Relaxed point defects in Zr3N4 (Pnma)

Each is one defect in a periodic cell, named by the atoms that it adds and removes. Nearby atoms may have rearranged, and its site needn't be the most stable one. Unless it was free, the lattice is the bulk crystal's, which may come from another functional.

One interstitial K atom (KN48Zr36, charge +1), loosely relaxed in r2SCAN:
85
Lattice="9.7969 0 0 0 9.8461 0 0 0 10.8171" pbc="T T T"
N 8.437 0.821 0.186
N 8.437 4.103 0.185
N 5.92 5.681 0.233
N 8.47 7.385 0.174
N 5.924 9.083 0.24
N 5.919 2.458 0.312
Zr 3.586 5.62 0.798
Zr 3.597 9.147 0.808
Zr 3.879 2.461 1.031
Zr 0.694 0.862 1.329
Zr 0.692 4.053 1.331
Zr 0.691 7.382 1.353
Zr 7.672 5.658 1.499
Zr 7.673 9.088 1.498
Zr 7.516 2.452 1.617
K 5.282 7.375 1.803
N 2.614 0.829 2.244
N 2.613 4.089 2.244
N 2.591 7.378 2.292
N 9.753 2.458 2.434
N 9.741 5.732 2.385
N 9.747 9.033 2.387
N 4.872 2.462 2.981
N 7.49 0.813 3.054
N 7.487 4.108 3.051
N 7.479 7.388 3.126
N 4.76 5.671 3.278
N 4.757 9.102 3.255
Zr 2.737 5.737 3.792
Zr 2.739 9.018 3.794
Zr 2.686 2.455 3.856
Zr 5.622 0.839 4.086
Zr 5.623 4.08 4.091
Zr 8.763 2.464 4.391
Zr 8.772 5.76 4.363
Zr 5.687 7.384 4.384
Zr 8.774 9.019 4.361
N 1.005 2.462 5.064
N 1.031 5.738 5.055
N 1.032 9.034 5.056
N 3.46 0.884 5.249
N 3.458 4.043 5.249
N 3.477 7.389 5.277
N 6.343 2.462 5.65
N 8.804 0.816 5.683
N 8.804 4.114 5.68
N 6.373 5.761 5.677
N 8.842 7.389 5.687
N 6.363 9.015 5.678
Zr 1.077 4.109 6.35
Zr 1.114 7.387 6.33
Zr 1.078 0.816 6.352
Zr 4.248 2.46 6.747
Zr 4.235 5.729 6.788
Zr 4.239 9.037 6.789
Zr 7.21 0.831 7.002
Zr 7.207 4.11 6.999
Zr 7.33 7.392 7.072
N 2.327 2.463 7.702
N 2.326 5.738 7.701
N 2.327 9.038 7.702
N 4.98 0.816 7.839
N 4.986 4.113 7.835
N 4.962 7.385 7.858
N 0.064 0.828 8.347
N 0.064 4.103 8.346
N 0.042 7.389 8.324
N 7.238 2.465 8.506
N 7.267 5.751 8.504
N 7.265 9.029 8.506
Zr 2.237 0.864 9.148
Zr 2.232 4.074 9.144
Zr 2.285 7.396 9.135
Zr 9.161 5.751 9.424
Zr 9.161 9.033 9.427
Zr 9.129 2.469 9.455
Zr 5.951 7.379 9.734
Zr 5.966 0.84 9.777
Zr 5.962 4.072 9.778
N 3.871 0.89 10.426
N 3.869 4.021 10.42
N 3.86 7.382 10.442
N 1.361 2.459 10.596
N 1.511 5.719 10.613
N 1.505 9.043 10.613
